Relaxed crystal structures

La2Ta3O8S2 (Pnnm), relaxed in r2SCAN:
{"group": "Pnnm", "cell": {"a": 9.893, "b": 11.83, "c": 7.657}, "sites": [["La", "4g", 0.2055, 0.3353, 0], ["La", "4g", 0.2713, 0.8449, 0], ["Ta", "4e", 0, 0, 0.287], ["Ta", "8h", 0.1365, 0.5809, 0.2502], ["O", "4g", 0.1332, 0.554, 0], ["O", "4g", 0.3493, 0.0498, 0], ["O", "8h", 0.0558, 0.3976, 0.2559], ["O", "8h", 0.1969, 0.9756, 0.2656], ["O", "8h", 0.2129, 0.7226, 0.25], ["S", "4g", 0.0195, 0.1327, 0], ["S", "4g", 0.4822, 0.6536, 0]]}

LaTiTaO6 (P312), relaxed in r2SCAN:
{"group": "P312", "cell": {"a": 5.216, "c": 5.167}, "sites": [["La", "1a", 0, 0, 0], ["Ti", "1d", "1/3", "2/3", 0.5], ["Ta", "1f", "2/3", "1/3", 0.5], ["O", "6l", 0.3725, -0.003, 0.2889]]}

LaGeTaO6 (P312), relaxed in r2SCAN:
{"group": "P312", "cell": {"a": 5.15, "c": 5.19}, "sites": [["La", "1a", 0, 0, 0], ["Ge", "1d", "1/3", "2/3", 0.5], ["Ta", "1f", "2/3", "1/3", 0.5], ["O", "6l", 0.3707, -0.0123, 0.2922]]}

KLiLaTaO5 (P4/nmm), relaxed in r2SCAN:
{"group": "P4/nmm", "origin": 2, "cell": {"a": 5.702, "c": 7.912}, "sites": [["La", "2a", 0.75, 0.25, 0], ["K", "2b", 0.75, 0.25, 0.5], ["Ta", "2c", 0.25, 0.25, 0.259], ["Li", "2c", 0.25, 0.25, 0.7348], ["O", "2c", 0.25, 0.25, 0.4902], ["O", "8j", 0.4833, 0.4833, 0.1877]]}

LaMgTaO5 (P4/nmm), relaxed in r2SCAN:
{"group": "P4/nmm", "origin": 2, "cell": {"a": 5.497, "c": 8.163}, "sites": [["La", "2a", 0.75, 0.25, 0], ["Ta", "2c", 0.25, 0.25, 0.2705], ["Mg", "2c", 0.25, 0.25, 0.7245], ["O", "2c", 0.25, 0.25, 0.4897], ["O", "8j", 0.4904, 0.4904, 0.1876]]}

LaTaO4 (P2/c), relaxed in r2SCAN:
{"group": "P2/c", "cell": {"a": 5.32, "b": 5.721, "c": 5.48, "beta": 96.62}, "sites": [["La", "2e", 0, 0.7661, 0.25], ["Ta", "2f", 0.5, 0.3183, 0.25], ["O", "4g", 0.28, 0.4375, 0.4941], ["O", "4g", 0.2599, 0.102, 0.1156]]}

LaTaO4 (C2/c), relaxed in r2SCAN:
{"group": "I2/c", "cell": {"a": 5.635, "b": 11.479, "c": 5.153, "beta": 95.67}, "sites": [["La", "4e", 0, 0.6328, 0.25], ["Ta", "4e", 0, 0.0968, 0.25], ["O", "8f", 0.23, 0.0317, 0.0339], ["O", "8f", 0.1483, 0.2033, 0.486]]}

La2YTa3O12 (C2/c), relaxed in r2SCAN:
{"group": "I2/c", "cell": {"a": 5.524, "b": 33.977, "c": 5.131, "beta": 95.41}, "sites": [["La", "4e", 0, 0.21, 0.25], ["La", "4e", 0, 0.5444, 0.25], ["Y", "4e", 0, 0.8779, 0.25], ["Ta", "4e", 0, 0.0346, 0.25], ["Ta", "4e", 0, 0.3678, 0.25], ["Ta", "4e", 0, 0.6968, 0.25], ["O", "8f", 0.2337, 0.0105, 0.0463], ["O", "8f", 0.2309, 0.3463, 0.0242], ["O", "8f", 0.2405, 0.675, 0.0361], ["O", "8f", 0.1439, 0.0701, 0.4949], ["O", "8f", 0.1651, 0.4022, 0.4864], ["O", "8f", 0.1434, 0.7331, 0.4882]]}

LaTaO4 (C2/c), relaxed in HSEsol:
{"group": "I2/c", "cell": {"a": 5.599, "b": 11.322, "c": 5.102, "beta": 96.17}, "sites": [["La", "4e", 0, 0.6336, 0.25], ["Ta", "4e", 0, 0.0948, 0.25], ["O", "8f", 0.228, 0.031, 0.027], ["O", "8f", 0.148, 0.2038, 0.4859]]}

La2YTa3O12 (C2/c), relaxed in HSEsol:
{"group": "C2/c", "cell": {"a": 7.857, "b": 11.177, "c": 15.214, "beta": 135.95}, "sites": [["Y", "4e", 0, 0.3677, 0.25], ["La", "8f", 0.0053, 0.634, 0.0862], ["Ta", "4e", 0, 0.9031, 0.25], ["Ta", "8f", -0.0027, 0.0967, 0.0815], ["O", "8f", 0.2352, 0.0303, 0.0894], ["O", "8f", 0.2265, 0.0281, 0.4172], ["O", "8f", 0.2352, 0.0348, 0.7524], ["O", "8f", 0.1353, 0.2084, 0.2081], ["O", "8f", 0.1642, 0.2008, 0.5537], ["O", "8f", 0.1548, 0.2081, 0.8788]]}

La2YTa2SbO12 (C2/c), relaxed in HSEsol:
{"group": "C2/c", "cell": {"a": 7.884, "b": 11.173, "c": 15.181, "beta": 135.85}, "sites": [["Y", "4e", 0, 0.3654, 0.25], ["La", "8f", 0.0028, 0.6362, 0.0858], ["Sb", "4e", 0, 0.9069, 0.25], ["Ta", "8f", -0.0001, 0.097, 0.0818], ["O", "8f", 0.2344, 0.0299, 0.0885], ["O", "8f", 0.2161, 0.0271, 0.4108], ["O", "8f", 0.2366, 0.0376, 0.7513], ["O", "8f", 0.1365, 0.2075, 0.2087], ["O", "8f", 0.1665, 0.2016, 0.5534], ["O", "8f", 0.1565, 0.2092, 0.8806]]}

La2YTa2NbO12 (C2/c), relaxed in HSEsol:
{"group": "C2/c", "cell": {"a": 7.839, "b": 11.182, "c": 15.234, "beta": 135.92}, "sites": [["Y", "4e", 0, 0.3679, 0.25], ["La", "8f", 0.0068, 0.6328, 0.0867], ["Nb", "4e", 0, 0.9005, 0.25], ["Ta", "8f", -0.0039, 0.097, 0.0813], ["O", "8f", 0.2365, 0.0301, 0.0909], ["O", "8f", 0.2316, 0.0287, 0.4208], ["O", "8f", 0.2327, 0.0345, 0.7523], ["O", "8f", 0.1351, 0.2086, 0.2079], ["O", "8f", 0.1633, 0.2009, 0.5537], ["O", "8f", 0.1547, 0.2076, 0.8787]]}

La2YTa3O12 (C2/c), relaxed in r2SCAN:
{"group": "C2/c", "cell": {"a": 7.892, "b": 11.324, "c": 15.369, "beta": 135.79}, "sites": [["Y", "4e", 0, 0.3692, 0.25], ["La", "8f", 0.0051, 0.633, 0.0862], ["Ta", "4e", 0, 0.9011, 0.25], ["Ta", "8f", -0.0023, 0.0989, 0.0817], ["O", "8f", 0.2376, 0.031, 0.0928], ["O", "8f", 0.2268, 0.0285, 0.4193], ["O", "8f", 0.2388, 0.0363, 0.7561], ["O", "8f", 0.1361, 0.2079, 0.2085], ["O", "8f", 0.1645, 0.2003, 0.5536], ["O", "8f", 0.1546, 0.2077, 0.8789]]}
